Relaxed structures: In0.3125Ga0.6875As/In0.5Al0.5As on In0.25Al0.75As(001)

Each layer is strained to the substrate's lattice, and an alloy is one quasirandom cell.

Bulk In0.5Al0.5As, strained in its (001) plane (In0.5Al0.5As), relaxed in r2SCAN+rVV10:
{"group": "C2", "cell": {"a": 11.542, "b": 11.542, "c": 11.938, "beta": 90.0}, "sites": [["Al", "4c", 0.121, 0.625, 0.8707], ["Al", "4c", 0.1213, 0.625, 0.3793], ["Al", "4c", 0.125, 0.379, 0.6203], ["Al", "4c", 0.125, 0.871, 0.621], ["As", "2a", 0, 0.2497, 0], ["As", "2a", 0, 0.7362, 0], ["As", "2b", 0, 0.2631, 0.5], ["As", "2b", 0, 0.7497, 0.5], ["As", "4c", 0.0066, 0.9936, 0.7401], ["As", "4c", 0.0068, 0.507, 0.7404], ["As", "4c", 0.2365, 0.7505, 0.7498], ["As", "4c", 0.2431, 0.493, 0.4907], ["As", "4c", 0.2434, 0.5063, 0.9903], ["As", "4c", 0.25, 0.7502, 0.2693], ["In", "4c", 0.1249, 0.8706, 0.1293], ["In", "4c", 0.1249, 0.3794, 0.1296], ["In", "4c", 0.1295, 0.125, 0.3795], ["In", "4c", 0.1297, 0.125, 0.8705]]}

A superlattice of the two layers (12 Al, 48 As, 15 Ga and 21 In atoms), relaxed in r2SCAN:
96
Lattice="8.1614 0 0 0 8.1614 0 0 0 35.3353" pbc="T T T"
In 0.017 4.12 0.744
In 0.02 8.116 0.735
In 4.063 8.126 0.744
Ga 4.068 4.123 0.799
As 6.043 4.176 2.227
As 2.118 4.1 2.311
As 6.126 8.067 2.294
As 2.04 8.152 2.381
Ga 2.055 2.057 3.732
In 6.113 2.057 3.729
Ga 2.052 6.111 3.745
Ga 6.109 6.107 3.708
As 4.101 6.12 5.121
As 8.14 6.107 5.104
As 0.092 2.049 5.207
As 3.992 2.04 5.223
Ga 4.082 4.111 6.54
Ga 8.16 4.11 6.54
Ga 4.082 8.129 6.542
Ga 8.16 8.128 6.543
As 6.12 4.078 7.939
As 2.041 4.179 7.882
As 2.051 8.06 7.901
As 6.107 0.003 7.958
Ga 2.054 6.107 9.344
Ga 6.108 6.108 9.348
In 2.056 2.05 9.369
Ga 6.103 2.055 9.363
As 0.014 6.12 10.686
As 8.061 2.033 10.804
As 4.066 6.044 10.758
As 4.177 2.126 10.879
In 0.011 4.116 12.336
Ga 4.082 4.123 12.294
In 0.011 8.118 12.346
In 4.078 8.127 12.336
As 2.159 4.075 13.837
As 6.01 4.198 13.775
As 6.121 8.044 13.911
As 2.049 0.011 13.969
Ga 2.089 2.078 15.319
In 6.089 2.079 15.278
Ga 2.081 6.088 15.278
Ga 6.082 6.079 15.315
As 0.008 6.004 16.62
As 0.086 2.148 16.725
As 4.072 6.114 16.742
As 4.012 2.04 16.846
Al 0.009 4.11 18.157
Al 4.074 4.107 18.168
In 0.001 8.124 18.154
Al 4.075 8.129 18.168
As 2.039 4.11 19.516
As 6.123 4.173 19.542
As 2.147 8.144 19.625
As 6.012 8.07 19.654
In 2.08 2.081 21.142
In 6.088 2.076 21.119
Al 6.09 6.087 21.087
In 2.078 6.089 21.192
As 8.031 6.117 22.556
As 8.158 2.038 22.672
As 4.223 6.005 22.671
As 4.091 2.146 22.788
Al 4.12 4.113 24.212
In 8.116 4.115 24.215
In 4.123 8.123 24.206
In 8.114 8.121 24.21
As 2.145 4.198 25.641
As 6.007 4.083 25.765
As 2.039 8.054 25.752
As 6.117 0.002 25.877
In 2.076 2.076 27.179
Al 6.089 2.072 27.183
Al 2.071 6.091 27.176
Al 6.09 6.093 27.181
As 8.159 6.012 28.504
As 8.051 2.144 28.613
As 4.083 6.121 28.611
As 4.198 2.039 28.72
Al 4.116 4.111 30.038
Al 8.119 4.113 30.037
Al 4.117 8.13 30.048
In 8.111 8.126 30.055
As 2.038 4.073 31.323
As 2.147 0.015 31.452
As 6.114 4.201 31.476
As 5.994 8.05 31.604
In 2.085 2.091 33.008
In 6.078 2.085 33.024
In 2.079 6.08 32.968
Al 6.078 6.081 33.05
As 8.091 6.115 34.418
As 0.009 2.041 34.544
As 4.142 6.002 34.56
As 4.073 2.162 34.684
